Relaxed point defects in La2CuInS5 (Pnma)

Each is one defect in a periodic cell, named by the atoms that it adds and removes. Nearby atoms may have rearranged, and its site needn't be the most stable one. Unless it was free, the lattice is the bulk crystal's, which may come from another functional.

One S vacancy (Cu12In12La24S59, charge +2), loosely relaxed in r2SCAN:
107
Lattice="11.6047 0 0 0 11.8881 0 0 0 16.9151" pbc="T T T"
Cu 10.595 4.967 0.025
Cu 1.026 6.934 0.005
Cu 10.595 8.902 0.026
Cu 1.056 2.957 0.068
Cu 1.053 10.912 0.066
S 7.135 0.99 0.619
S 7.089 4.947 0.651
S 7.089 8.924 0.651
S 10.398 2.979 1.193
S 10.42 6.935 1.232
S 10.4 10.891 1.193
La 4.251 0.993 1.355
La 4.199 4.942 1.54
La 4.199 8.927 1.541
S 2.112 6.934 1.992
S 2.14 2.878 2.078
S 2.138 10.991 2.075
In 8.007 2.993 2.322
In 8.053 6.935 2.346
In 8.009 10.879 2.322
La 0.08 0.994 2.92
La 0.219 4.944 3.015
La 0.219 8.928 3.016
S 5.576 2.901 3.292
S 5.631 6.936 3.266
S 5.578 10.968 3.291
S 8.787 0.991 3.817
S 8.796 4.937 3.834
S 8.795 8.933 3.833
S 2.99 4.936 4.641
S 2.987 8.934 4.642
S 11.526 2.928 5.168
S 11.454 6.936 5.183
S 11.525 10.947 5.17
La 6.204 0.993 5.436
La 6.033 4.948 5.403
La 6.031 8.92 5.404
In 2.265 6.935 6.089
In 2.164 3.224 6.354
In 2.166 10.65 6.353
S 7.945 2.975 6.506
S 7.91 6.936 6.476
S 7.944 10.894 6.505
La 10.083 0.994 6.92
La 10.012 4.963 6.89
La 10.012 8.909 6.889
S 4.607 2.925 7.137
S 4.608 10.943 7.135
S 4.619 6.935 7.205
S 1.42 0.993 7.712
S 1.263 5.007 7.888
S 1.262 8.868 7.886
Cu 4.817 0.993 8.413
Cu 4.818 4.934 8.4
Cu 4.817 8.936 8.4
Cu 6.82 2.97 8.465
Cu 6.819 6.934 8.454
Cu 6.83 10.898 8.469
S 10.33 2.952 9.102
S 10.29 6.934 9.116
S 10.328 10.916 9.099
S 6.976 0.99 9.649
S 6.979 4.949 9.642
S 6.979 8.919 9.642
La 1.581 2.964 10.119
La 1.589 6.933 10.137
La 1.581 10.899 10.121
S 3.695 0.99 10.386
S 3.704 4.939 10.378
S 3.703 8.925 10.379
In 9.345 0.989 10.807
In 9.341 4.96 10.814
In 9.341 8.907 10.813
La 5.598 6.932 11.449
La 5.592 2.964 11.458
La 5.59 10.901 11.458
S 0.139 0.99 11.778
S 0.132 4.947 11.779
S 0.13 8.913 11.787
S 8.591 2.975 12.28
S 8.58 6.935 12.289
S 8.591 10.892 12.279
S 2.772 2.984 13.056
S 2.775 6.932 13.067
S 2.77 10.882 13.057
S 5.94 0.99 13.616
S 5.941 4.958 13.609
S 5.942 8.905 13.609
La 11.386 2.975 13.952
La 11.386 6.924 13.952
La 11.385 10.897 13.95
In 3.522 0.988 14.493
In 3.539 4.961 14.549
In 3.54 8.902 14.549
S 9.495 0.992 14.933
S 9.492 4.962 14.965
S 9.495 8.905 14.964
La 7.384 2.977 15.317
La 7.366 6.934 15.339
La 7.384 10.893 15.315
S 1.214 0.991 15.743
S 1.207 4.934 15.756
S 1.205 8.932 15.753
S 4.49 2.998 16.221
S 4.487 10.873 16.22
S 4.481 6.936 16.263
Cu 10.574 0.99 16.909

One S vacancy (Cu12In12La24S59, charge -2), relaxed in r2SCAN:
107
Lattice="11.6047 0 0 0 11.8881 0 0 0 16.9151" pbc="T T T"
Cu 10.577 0.993 0.03
Cu 10.588 4.966 0.038
Cu 10.597 8.913 0.042
Cu 0.987 10.901 0.038
Cu 1.011 2.962 0.062
S 7.106 0.989 0.605
S 7.071 4.929 0.637
S 7.087 8.923 0.645
S 10.387 2.982 1.211
S 10.415 6.939 1.238
S 10.401 10.894 1.218
La 4.249 0.985 1.462
La 4.196 8.92 1.643
La 4.187 4.955 1.665
S 2.074 6.947 1.933
S 2.104 10.981 2.025
S 2.107 2.884 2.069
In 7.991 2.989 2.341
In 8.014 10.867 2.342
In 8.06 6.939 2.363
La 0.047 1.008 3.024
La 0.22 4.948 3.061
La 0.237 8.946 3.067
S 5.577 2.896 3.336
S 5.676 6.948 3.284
S 5.614 10.949 3.321
S 8.733 0.981 3.799
S 8.765 4.949 3.817
S 8.812 8.929 3.834
S 3.056 5.077 4.558
S 3.065 8.909 4.561
S 11.285 2.986 5.105
S 11.443 6.943 5.149
S 11.555 10.949 5.168
In 2.716 11.475 5.217
La 6.161 0.981 5.54
La 6.026 4.943 5.472
La 6.04 8.922 5.473
In 2.327 2.758 5.866
In 2.261 6.98 6.124
S 7.999 2.97 6.537
S 7.948 6.937 6.512
S 7.996 10.882 6.52
La 10.078 4.938 6.923
La 10.106 8.911 6.917
La 10.133 0.986 6.951
S 4.651 6.937 7.242
S 4.648 10.906 7.225
S 4.745 2.969 7.263
S 1.323 4.947 7.807
S 1.24 0.999 7.947
S 1.301 8.788 7.857
Cu 4.723 0.979 8.423
Cu 4.769 4.958 8.434
Cu 4.738 8.925 8.42
Cu 6.754 10.897 8.434
Cu 6.808 2.977 8.479
Cu 6.827 6.935 8.483
S 10.283 10.853 9.146
S 10.265 2.986 9.172
S 10.249 6.918 9.156
S 7.026 0.976 9.693
S 7.015 4.956 9.707
S 6.995 8.919 9.687
La 1.567 10.871 9.897
La 1.546 2.951 9.965
La 1.538 6.894 9.999
S 3.699 0.977 10.43
S 3.698 4.942 10.422
S 3.693 8.892 10.421
In 9.342 0.986 10.848
In 9.334 4.954 10.848
In 9.337 8.906 10.828
La 5.575 2.963 11.438
La 5.57 10.884 11.447
La 5.578 6.924 11.456
S 0.145 0.972 11.762
S 0.134 4.935 11.785
S 0.145 8.899 11.764
S 8.574 2.966 12.348
S 8.58 10.887 12.34
S 8.576 6.937 12.352
S 2.778 2.976 13.095
S 2.78 6.927 13.11
S 2.788 10.88 13.093
S 5.927 0.984 13.628
S 5.934 4.945 13.632
S 5.938 8.903 13.634
La 11.378 2.952 13.903
La 11.373 6.928 13.903
La 11.384 10.882 13.888
In 3.52 0.986 14.538
In 3.538 4.954 14.593
In 3.542 8.905 14.588
S 9.495 0.977 14.968
S 9.487 4.946 14.98
S 9.488 8.909 14.986
La 7.37 2.962 15.317
La 7.364 6.925 15.339
La 7.37 10.887 15.319
S 1.187 0.988 15.731
S 1.174 4.928 15.726
S 1.179 8.932 15.715
S 4.469 2.986 16.278
S 4.479 6.931 16.307
S 4.481 10.872 16.281
Cu 0.975 6.935 16.874

One La vacancy (Cu12In12La23S60, charge -3), relaxed in r2SCAN:
107
Lattice="11.6047 0 0 0 11.8881 0 0 0 16.9151" pbc="T T T"
Cu 10.637 0.99 0.052
S 7.061 0.992 0.649
S 7.096 4.982 0.617
S 7.094 8.89 0.617
S 10.373 3.003 1.161
S 10.411 6.932 1.201
S 10.375 10.863 1.159
La 4.082 0.984 1.645
La 4.2 4.97 1.569
La 4.199 8.911 1.568
S 2.157 3.048 1.925
S 2.08 6.937 1.948
S 2.153 10.819 1.929
In 8.069 6.934 2.336
In 8.117 2.929 2.383
In 8.118 10.94 2.38
La 0.207 4.827 2.978
La 0.204 9.044 2.977
S 5.665 3.002 3.261
S 5.664 6.94 3.294
S 5.671 10.869 3.266
S 8.791 4.959 3.849
S 8.79 8.91 3.848
S 8.659 0.989 3.932
S 3.18 0.993 4.639
S 3.039 4.968 4.641
S 3.04 8.904 4.643
S 11.466 6.939 5.146
S 11.457 3.026 5.22
S 11.461 10.843 5.217
La 6.056 0.991 5.43
La 6.041 4.95 5.437
La 6.038 8.921 5.44
In 2.25 2.932 6.004
In 2.251 10.944 6.004
In 2.238 6.937 6.108
S 7.919 2.995 6.543
S 7.912 6.936 6.527
S 7.916 10.874 6.542
La 10.083 0.986 6.724
La 10.066 4.965 6.869
La 10.064 8.911 6.87
S 4.608 2.981 7.239
S 4.624 6.935 7.239
S 4.607 10.889 7.239
S 1.334 0.992 7.808
S 1.331 4.979 7.855
S 1.329 8.894 7.856
Cu 4.788 0.991 8.427
Cu 4.789 4.952 8.43
Cu 4.788 8.918 8.43
Cu 6.776 2.973 8.497
Cu 6.789 6.935 8.496
Cu 6.774 10.897 8.497
S 10.304 2.96 9.086
S 10.298 6.935 9.119
S 10.305 10.906 9.091
S 6.974 0.991 9.697
S 6.977 4.953 9.701
S 6.977 8.917 9.701
La 1.585 2.972 10.003
La 1.582 6.933 10.036
La 1.585 10.899 10.003
S 3.698 0.991 10.414
S 3.704 4.952 10.421
S 3.703 8.92 10.421
In 9.37 0.991 10.759
In 9.359 4.944 10.786
In 9.358 8.926 10.789
La 5.582 2.967 11.492
La 5.581 6.936 11.487
La 5.582 10.903 11.493
S 0.162 0.99 11.744
S 0.156 4.942 11.748
S 0.158 8.925 11.74
S 8.611 2.963 12.275
S 8.601 6.935 12.27
S 8.609 10.91 12.276
S 2.802 2.965 13.074
S 2.804 6.935 13.068
S 2.803 10.906 13.072
S 5.975 0.992 13.641
S 5.96 4.947 13.63
S 5.96 8.922 13.631
La 11.385 2.961 13.918
La 11.38 6.939 13.898
La 11.386 10.899 13.917
In 3.565 0.991 14.601
In 3.543 4.942 14.581
In 3.542 8.929 14.58
S 9.481 4.969 14.896
S 9.478 8.903 14.898
S 9.509 0.991 14.968
La 7.409 2.973 15.402
La 7.379 6.937 15.353
La 7.407 10.9 15.402
S 1.193 0.989 15.701
S 1.162 4.951 15.672
S 1.163 8.917 15.674
S 4.506 2.977 16.249
S 4.469 6.935 16.233
S 4.505 10.895 16.245
Cu 1 2.971 16.911
Cu 10.52 4.952 16.902
Cu 0.983 6.935 16.879
Cu 10.513 8.912 16.906
Cu 1.004 10.902 16.911

One La vacancy (Cu12In12La23S60, charge -2, atomic moments summing to 0.9 μB), loosely relaxed in r2SCAN:
107
Lattice="11.6047 0 0 0 11.8881 0 0 0 16.9151" pbc="T T T"
Cu 10.621 0.99 0.06
S 7.069 0.99 0.648
S 7.104 4.981 0.616
S 7.102 8.891 0.616
S 10.371 10.86 1.15
S 10.368 3.006 1.151
S 10.411 6.932 1.201
La 4.205 4.958 1.573
La 4.203 8.9 1.573
La 4.082 0.997 1.655
S 2.142 3.051 1.926
S 2.148 10.821 1.928
S 2.078 6.932 1.951
In 8.051 6.936 2.345
In 8.09 2.936 2.388
In 8.09 10.941 2.39
La 0.236 4.83 3.02
La 0.235 9.039 3.021
S 5.659 3.004 3.273
S 5.657 6.935 3.298
S 5.654 10.869 3.269
S 8.805 4.958 3.83
S 8.804 8.914 3.828
S 8.667 0.994 3.914
S 3.182 0.991 4.638
S 3.033 4.967 4.641
S 3.033 8.904 4.643
S 11.458 3.03 5.221
S 11.466 6.937 5.155
S 11.455 10.848 5.223
La 6.056 0.993 5.439
La 6.035 4.952 5.449
La 6.034 8.918 5.449
In 2.252 2.927 6.007
In 2.25 10.946 6.01
In 2.242 6.936 6.116
S 7.917 2.998 6.534
S 7.916 6.935 6.519
S 7.918 10.876 6.535
La 10.083 0.999 6.732
La 10.064 4.96 6.88
La 10.06 8.913 6.878
S 4.605 2.982 7.247
S 4.623 6.935 7.25
S 4.607 10.888 7.247
S 1.336 0.992 7.808
S 1.333 4.982 7.849
S 1.331 8.892 7.851
Cu 4.784 0.991 8.432
Cu 4.784 4.952 8.439
Cu 4.784 8.918 8.439
Cu 6.778 2.974 8.491
Cu 6.795 6.936 8.489
Cu 6.776 10.898 8.492
S 10.309 2.962 9.091
S 10.299 6.934 9.119
S 10.307 10.907 9.088
S 6.977 0.992 9.69
S 6.984 4.955 9.694
S 6.982 8.916 9.696
La 1.597 2.979 9.988
La 1.59 6.933 10.025
La 1.592 10.893 9.991
S 3.7 0.992 10.423
S 3.706 4.953 10.432
S 3.705 8.918 10.432
In 9.371 0.99 10.75
In 9.361 4.945 10.779
In 9.361 8.925 10.78
La 5.593 2.972 11.481
La 5.587 6.933 11.478
La 5.589 10.903 11.483
S 0.168 0.993 11.734
S 0.161 4.941 11.737
S 0.162 8.924 11.739
S 8.618 2.962 12.274
S 8.606 6.935 12.275
S 8.615 10.908 12.276
S 2.791 2.962 13.09
S 2.794 6.934 13.084
S 2.791 10.907 13.09
S 5.978 0.991 13.638
S 5.964 4.946 13.627
S 5.962 8.92 13.627
La 11.376 2.966 13.882
La 11.373 6.93 13.866
La 11.377 10.902 13.882
In 3.573 0.991 14.601
In 3.556 4.939 14.576
In 3.554 8.926 14.578
S 9.486 4.963 14.893
S 9.487 8.905 14.895
S 9.51 0.991 14.958
La 7.37 6.934 15.346
La 7.395 2.974 15.395
La 7.395 10.896 15.392
S 1.184 0.991 15.715
S 1.164 4.951 15.684
S 1.163 8.919 15.684
S 4.468 6.932 16.236
S 4.501 2.973 16.251
S 4.499 10.897 16.253
Cu 0.978 2.973 16.909
Cu 10.529 4.964 16.899
Cu 0.983 6.935 16.876
Cu 10.53 8.901 16.902
Cu 0.983 10.899 16.911

One Cu vacancy (Cu11In12La24S60, charge -1), relaxed in r2SCAN:
107
Lattice="11.6047 0 0 0 11.8881 0 0 0 16.9151" pbc="T T T"
Cu 10.598 0.99 0.036
Cu 10.598 4.953 0.033
Cu 10.598 8.916 0.033
S 7.115 0.992 0.637
S 7.109 4.949 0.644
S 7.107 8.921 0.647
S 10.424 2.972 1.234
S 10.426 6.935 1.232
S 10.425 10.897 1.235
La 4.232 0.992 1.589
La 4.222 4.951 1.577
La 4.219 8.917 1.577
S 2.107 2.966 1.937
S 2.107 6.935 1.927
S 2.106 10.905 1.936
In 8.065 6.935 2.346
In 8.058 2.961 2.365
In 8.059 10.91 2.364
La 0.229 0.993 3.033
La 0.237 4.956 3.026
La 0.237 8.915 3.026
S 5.658 2.96 3.299
S 5.659 6.937 3.269
S 5.66 10.911 3.299
S 8.815 4.953 3.834
S 8.814 8.917 3.834
S 8.824 0.991 3.85
S 3.015 0.99 4.623
S 2.984 4.968 4.578
S 2.984 8.906 4.578
S 11.482 2.975 5.187
S 11.451 6.936 5.178
S 11.481 10.899 5.188
La 6.027 4.949 5.446
La 6.027 8.922 5.447
La 5.991 0.993 5.563
In 2.312 2.987 6.127
In 2.262 6.938 6.097
In 2.309 10.888 6.13
S 7.929 2.974 6.515
S 7.921 6.935 6.515
S 7.93 10.897 6.512
La 10.036 0.995 6.896
La 10.034 4.951 6.894
La 10.033 8.921 6.897
S 4.66 3.036 7.207
S 4.624 6.935 7.22
S 4.66 10.836 7.202
S 1.33 0.991 7.806
S 1.322 4.962 7.815
S 1.32 8.911 7.815
Cu 4.783 4.969 8.43
Cu 4.791 8.904 8.427
Cu 6.78 2.961 8.474
Cu 6.809 6.935 8.49
Cu 6.769 10.914 8.464
S 10.308 2.975 9.1
S 10.295 6.931 9.104
S 10.306 10.894 9.104
S 6.978 0.99 9.656
S 6.988 4.949 9.681
S 6.988 8.922 9.678
La 1.613 2.945 10.034
La 1.574 6.936 10.023
La 1.614 10.92 10.033
S 3.699 0.993 10.372
S 3.693 4.966 10.411
S 3.694 8.902 10.406
In 9.29 0.993 10.786
In 9.344 4.944 10.809
In 9.342 8.922 10.807
La 5.548 2.942 11.429
La 5.544 10.927 11.427
La 5.586 6.935 11.465
S 0.117 0.988 11.732
S 0.149 4.953 11.738
S 0.145 8.913 11.745
S 8.583 2.976 12.306
S 8.602 6.934 12.305
S 8.586 10.896 12.302
S 2.783 2.981 13.08
S 2.785 6.935 13.081
S 2.782 10.888 13.082
S 5.943 0.99 13.628
S 5.937 4.947 13.623
S 5.937 8.92 13.623
La 11.363 2.973 13.881
La 11.373 6.925 13.892
La 11.363 10.9 13.884
In 3.535 0.99 14.552
In 3.537 4.955 14.565
In 3.538 8.912 14.565
S 9.486 0.992 14.975
S 9.488 4.955 14.973
S 9.491 8.912 14.97
La 7.374 2.98 15.336
La 7.371 6.936 15.342
La 7.374 10.888 15.335
S 1.169 0.99 15.676
S 1.169 4.953 15.683
S 1.168 8.916 15.681
S 4.488 2.968 16.271
S 4.488 6.934 16.273
S 4.486 10.902 16.272
Cu 0.993 2.97 16.877
Cu 0.993 6.935 16.874
Cu 0.994 10.899 16.876

One In vacancy (Cu12In11La24S60, charge -3), loosely relaxed in r2SCAN:
107
Lattice="11.6047 0 0 0 11.8881 0 0 0 16.9151" pbc="T T T"
Cu 10.612 4.941 0.038
Cu 1.037 6.935 0.002
Cu 10.61 8.926 0.036
S 7.113 0.99 0.603
S 7.181 4.984 0.67
S 7.182 8.884 0.67
La 4.187 0.99 1.212
S 10.416 2.963 1.241
S 10.417 10.906 1.239
S 10.456 6.934 1.25
La 4.268 4.965 1.518
La 4.267 8.897 1.517
S 2.132 2.977 1.974
S 2.127 6.933 1.982
S 2.133 10.89 1.972
In 8.063 2.979 2.338
In 8.08 6.934 2.345
In 8.063 10.888 2.337
La 0.252 0.99 2.992
La 0.246 4.946 3.014
La 0.246 8.924 3.013
S 5.647 2.951 3.242
S 5.646 10.917 3.239
S 5.669 6.933 3.302
S 8.805 0.989 3.836
S 8.819 4.955 3.868
S 8.819 8.911 3.867
S 2.993 4.944 4.649
S 2.992 8.923 4.649
S 2.978 0.989 4.654
S 11.446 2.967 5.174
S 11.456 6.935 5.178
S 11.446 10.903 5.175
La 6.006 0.989 5.381
La 6.031 4.94 5.413
La 6.03 8.929 5.412
In 2.237 2.956 6.147
In 2.252 6.934 6.13
In 2.237 10.911 6.148
S 7.896 2.959 6.518
S 7.901 6.934 6.513
S 7.896 10.908 6.518
La 10.021 0.992 6.899
La 10.016 4.946 6.887
La 10.015 8.922 6.887
S 4.628 2.971 7.213
S 4.637 6.935 7.2
S 4.628 10.897 7.214
S 1.292 0.99 7.848
S 1.297 4.957 7.827
S 1.296 8.914 7.828
Cu 4.809 0.99 8.411
Cu 4.816 4.958 8.408
Cu 4.816 8.911 8.409
Cu 6.783 2.967 8.502
Cu 6.806 6.935 8.497
Cu 6.783 10.903 8.503
S 10.282 2.975 9.096
S 10.27 6.931 9.083
S 10.28 10.891 9.097
S 6.953 0.991 9.714
S 6.963 4.946 9.698
S 6.964 8.922 9.699
La 1.58 2.993 10.113
La 1.56 6.932 10.056
La 1.577 10.873 10.114
S 3.674 0.99 10.368
S 3.692 4.984 10.366
S 3.693 8.884 10.367
In 9.3 0.991 10.85
In 9.314 4.948 10.825
In 9.316 8.919 10.826
La 5.558 6.932 11.47
La 5.484 2.935 11.583
La 5.485 10.937 11.582
S 0.108 0.989 11.738
S 0.098 4.978 11.744
S 0.1 8.884 11.744
S 8.584 2.986 12.299
S 8.569 6.934 12.302
S 8.584 10.883 12.298
S 2.717 3 12.968
S 2.719 10.872 12.97
S 2.774 6.933 13.095
S 5.974 0.99 13.633
S 5.95 4.978 13.617
S 5.951 8.889 13.616
La 11.493 2.941 13.944
La 11.366 6.931 13.929
La 11.492 10.921 13.944
In 3.507 4.845 14.486
In 3.507 9.022 14.485
S 9.518 0.991 14.964
S 9.505 4.945 14.972
S 9.503 8.921 14.971
La 7.358 2.943 15.282
La 7.359 10.927 15.282
La 7.378 6.932 15.356
S 1.252 0.991 15.723
S 1.185 4.965 15.723
S 1.185 8.904 15.723
S 4.543 3.139 16.279
S 4.506 6.932 16.269
S 4.542 10.727 16.279
Cu 10.785 0.991 16.862
Cu 1.111 2.962 16.879
Cu 1.103 10.909 16.881

One In vacancy (Cu12In11La24S60, charge -2, atomic moments summing to 0.8 μB), loosely relaxed in r2SCAN:
107
Lattice="11.6047 0 0 0 11.8881 0 0 0 16.9151" pbc="T T T"
Cu 10.618 4.937 0.032
Cu 1.044 6.939 0
Cu 10.615 8.918 0.037
S 7.133 0.991 0.602
S 7.184 4.972 0.67
S 7.192 8.898 0.667
La 4.212 0.986 1.249
S 10.432 2.958 1.227
S 10.46 6.927 1.246
S 10.464 10.904 1.224
La 4.263 4.979 1.514
La 4.274 8.891 1.507
S 2.132 2.972 1.966
S 2.128 6.936 1.982
S 2.144 10.893 1.977
In 8.056 2.988 2.342
In 8.08 6.94 2.342
In 8.064 10.898 2.33
La 0.275 0.991 3.023
La 0.261 4.951 3.025
La 0.264 8.915 3.025
S 5.641 2.955 3.244
S 5.649 10.915 3.243
S 5.674 6.937 3.304
S 8.819 0.993 3.816
S 8.836 8.927 3.847
S 8.828 4.957 3.857
S 2.995 4.945 4.648
S 2.996 8.922 4.647
S 2.983 0.989 4.657
S 11.443 2.971 5.184
S 11.453 6.936 5.181
S 11.447 10.898 5.181
La 6.01 0.988 5.392
La 6.031 4.947 5.418
La 6.027 8.926 5.418
In 2.239 2.96 6.149
In 2.251 6.937 6.131
In 2.24 10.907 6.152
S 7.897 2.962 6.513
S 7.898 6.94 6.505
S 7.895 10.906 6.513
La 10.013 0.986 6.913
La 10.007 4.957 6.898
La 10.009 8.919 6.9
S 4.628 2.972 7.22
S 4.63 6.931 7.216
S 4.626 10.896 7.222
S 1.291 0.987 7.845
S 1.297 4.956 7.825
S 1.293 8.914 7.828
Cu 4.803 0.989 8.414
Cu 4.806 4.954 8.417
Cu 4.811 8.91 8.412
Cu 6.783 2.965 8.5
Cu 6.808 6.935 8.495
Cu 6.782 10.903 8.502
S 10.28 2.975 9.094
S 10.268 6.929 9.093
S 10.279 10.894 9.106
S 6.957 0.99 9.707
S 6.964 4.947 9.693
S 6.966 8.924 9.696
La 1.575 2.988 10.105
La 1.566 6.931 10.054
La 1.578 10.868 10.115
S 3.669 0.99 10.372
S 3.692 4.97 10.385
S 3.695 8.883 10.376
In 9.302 0.988 10.844
In 9.314 4.945 10.821
In 9.314 8.914 10.819
La 5.561 6.934 11.475
La 5.496 2.921 11.581
La 5.484 10.942 11.585
S 0.111 0.99 11.724
S 0.1 4.983 11.736
S 0.095 8.872 11.74
S 8.586 2.986 12.298
S 8.57 6.932 12.301
S 8.592 10.878 12.298
S 2.709 2.997 12.996
S 2.709 10.872 12.984
S 2.774 6.929 13.102
S 5.979 0.989 13.64
S 5.949 4.977 13.617
S 5.949 8.884 13.617
La 11.467 2.956 13.9
La 11.365 6.93 13.918
La 11.477 10.912 13.896
In 3.517 4.853 14.5
In 3.512 9.018 14.486
S 9.524 0.992 14.939
S 9.504 4.943 14.97
S 9.508 8.924 14.969
La 7.34 2.946 15.275
La 7.339 10.922 15.273
La 7.377 6.936 15.354
S 1.196 0.996 15.72
S 1.186 4.968 15.721
S 1.185 8.912 15.718
S 4.533 3.124 16.288
S 4.509 6.932 16.26
S 4.533 10.74 16.284
Cu 10.731 0.99 16.862
Cu 1.083 2.956 16.877
Cu 1.11 10.916 16.888

One interstitial S atom (Cu12In12La24S61, charge -2), relaxed in r2SCAN:
109
Lattice="11.6047 0 0 0 11.8881 0 0 0 16.9151" pbc="T T T"
Cu 10.576 4.953 0.073
S 7.165 0.99 0.723
S 7.13 4.953 0.715
S 7.168 8.913 0.722
S 10.416 2.97 1.292
S 10.42 6.938 1.291
La 4.208 0.983 1.553
La 4.228 4.949 1.583
La 4.21 8.924 1.55
S 2.085 10.899 1.927
S 2.124 2.994 1.963
S 2.129 6.912 1.964
S 10.432 10.892 2.26
In 8.036 2.958 2.411
In 8.04 6.952 2.414
In 7.996 10.9 2.53
La 0.228 4.955 3.04
La 0.287 1.03 3.163
La 0.293 8.876 3.166
S 5.603 2.982 3.315
S 5.602 6.923 3.31
S 5.578 10.897 3.326
S 8.799 4.952 3.884
S 8.64 1.08 4.046
S 8.636 8.825 4.051
S 2.993 0.987 4.674
S 2.977 4.952 4.664
S 2.995 8.918 4.676
S 11.429 3.008 5.245
S 11.428 6.9 5.25
S 11.484 10.898 5.366
La 6.008 1.009 5.476
La 6.001 4.953 5.466
La 6.011 8.895 5.477
In 2.234 2.974 6.156
In 2.233 6.931 6.16
In 2.26 10.897 6.201
S 7.869 3.006 6.578
S 7.869 6.897 6.581
S 7.883 10.898 6.559
La 9.989 0.998 6.929
La 9.995 4.952 6.917
La 9.986 8.91 6.929
S 4.588 2.967 7.262
S 4.589 6.94 7.262
S 4.612 10.897 7.278
S 1.31 1.013 7.88
S 1.308 4.955 7.85
S 1.308 8.898 7.885
Cu 4.797 4.954 8.447
Cu 4.8 0.992 8.477
Cu 6.765 2.962 8.531
Cu 6.762 6.947 8.533
Cu 4.797 8.915 8.478
Cu 6.796 10.899 8.533
S 10.312 2.974 9.091
S 10.308 6.929 9.094
S 10.278 10.897 9.147
S 6.981 0.983 9.715
S 6.928 4.954 9.68
S 6.98 8.925 9.717
La 1.606 2.975 10.051
La 1.604 6.928 10.054
La 1.58 10.901 10.076
S 3.702 0.983 10.448
S 3.699 4.954 10.421
S 3.7 8.925 10.448
In 9.347 4.955 10.726
In 9.356 1.014 10.837
In 9.356 8.896 10.841
La 5.584 2.974 11.506
La 5.584 6.93 11.508
La 5.579 10.898 11.535
S 0.162 1.014 11.741
S 0.158 4.952 11.713
S 0.163 8.895 11.741
S 8.561 3.042 12.19
S 8.56 6.87 12.196
S 8.612 10.899 12.321
S 2.858 2.996 13.058
S 2.855 6.914 13.058
S 2.83 10.899 13.069
S 5.987 0.998 13.666
S 5.968 4.951 13.658
S 5.99 8.909 13.666
La 11.442 3.009 13.89
La 11.442 6.901 13.891
La 11.341 10.899 13.926
In 3.579 0.991 14.557
In 3.565 4.955 14.588
In 3.581 8.921 14.557
S 9.443 1.299 14.7
S 9.444 8.615 14.711
S 9.52 4.954 14.98
La 7.388 3.006 15.404
La 7.39 6.897 15.399
La 7.58 10.899 15.367
S 1.275 1.033 15.661
S 1.21 4.954 15.725
S 1.278 8.878 15.667
S 4.506 2.982 16.296
S 4.508 6.921 16.297
S 4.562 10.896 16.288
S 10.199 10.906 16.447
Cu 10.509 1.283 16.74
Cu 10.521 8.637 16.748
Cu 1.041 2.963 16.891
Cu 1.037 6.943 16.896
Cu 1.005 10.896 16.862

One interstitial S atom (Cu12In12La24S61, charge -1, atomic moments summing to 0.8 μB), loosely relaxed in r2SCAN:
109
Lattice="11.6047 0 0 0 11.8881 0 0 0 16.9151" pbc="T T T"
Cu 10.586 5.045 0.049
Cu 0.997 6.951 0.031
Cu 10.488 9.056 0.169
S 7.146 0.988 0.692
S 7.124 4.959 0.714
S 7.156 8.92 0.73
S 10.396 3.065 1.296
S 10.452 6.95 1.328
La 4.214 0.965 1.569
La 4.233 4.924 1.593
La 4.235 8.888 1.567
S 2.099 2.936 1.975
S 2.158 6.87 1.973
S 10.445 10.54 1.991
S 2.104 10.869 1.95
In 8.027 2.943 2.399
In 8.069 6.929 2.435
In 8.002 10.829 2.502
La 0.201 0.931 3.037
La 0.24 4.919 3.058
La 0.403 8.774 3.248
S 5.62 2.947 3.322
S 5.625 6.901 3.316
S 5.592 10.878 3.332
S 8.765 0.989 3.922
S 8.793 4.92 3.9
S 8.637 8.814 4.074
S 2.984 0.961 4.645
S 2.992 4.926 4.661
S 3.029 8.889 4.694
S 11.44 2.941 5.196
S 11.44 6.851 5.281
S 11.463 10.868 5.281
La 6.005 0.97 5.475
La 6.012 4.928 5.471
La 6.021 8.873 5.493
In 2.237 2.939 6.126
In 2.256 6.893 6.183
In 2.251 10.893 6.177
S 7.885 2.94 6.541
S 7.882 6.865 6.587
S 7.89 10.89 6.554
La 10.019 0.964 6.913
La 9.999 4.904 6.92
La 9.978 8.884 6.927
S 4.595 2.958 7.262
S 4.604 6.928 7.278
S 4.609 10.891 7.279
S 1.311 4.933 7.845
S 1.315 0.978 7.859
S 1.3 8.898 7.863
Cu 4.799 0.99 8.475
Cu 6.787 2.97 8.507
Cu 4.807 4.944 8.459
Cu 6.774 6.954 8.537
Cu 4.798 8.915 8.487
Cu 6.795 10.904 8.525
S 10.315 2.949 9.086
S 10.3 6.916 9.11
S 10.278 10.882 9.144
S 6.981 0.989 9.715
S 6.95 4.961 9.685
S 6.983 8.929 9.721
La 1.603 2.974 10.036
La 1.597 6.932 10.049
La 1.578 10.892 10.066
S 3.696 0.984 10.445
S 3.697 4.964 10.426
S 3.695 8.923 10.453
In 9.354 1.021 10.828
In 9.349 4.997 10.757
In 9.354 8.916 10.845
La 5.578 2.985 11.493
La 5.58 6.935 11.511
La 5.571 10.902 11.521
S 0.164 1.011 11.733
S 0.162 4.974 11.711
S 0.158 8.899 11.752
S 8.57 3.062 12.188
S 8.585 6.927 12.274
S 8.615 10.902 12.341
S 2.842 3.01 13.057
S 2.831 6.939 13.085
S 2.809 10.9 13.087
S 5.965 1.012 13.656
S 5.958 4.961 13.658
S 5.966 8.913 13.665
La 11.453 3.044 13.856
La 11.413 6.923 13.913
La 11.364 10.913 13.902
In 3.559 1.011 14.548
S 9.416 1.341 14.627
In 3.553 4.971 14.591
In 3.555 8.926 14.592
S 9.507 4.967 14.975
S 9.509 8.673 14.973
La 7.478 10.912 15.337
La 7.352 3.028 15.409
La 7.384 6.918 15.398
S 1.259 1.035 15.667
S 1.2 4.966 15.725
S 1.232 8.886 15.714
S 4.483 2.984 16.298
S 4.507 6.921 16.301
S 4.534 10.888 16.292
S 10.106 11.26 16.36
Cu 10.458 1.545 16.652
Cu 1.11 10.893 16.84
Cu 1.061 2.989 16.883
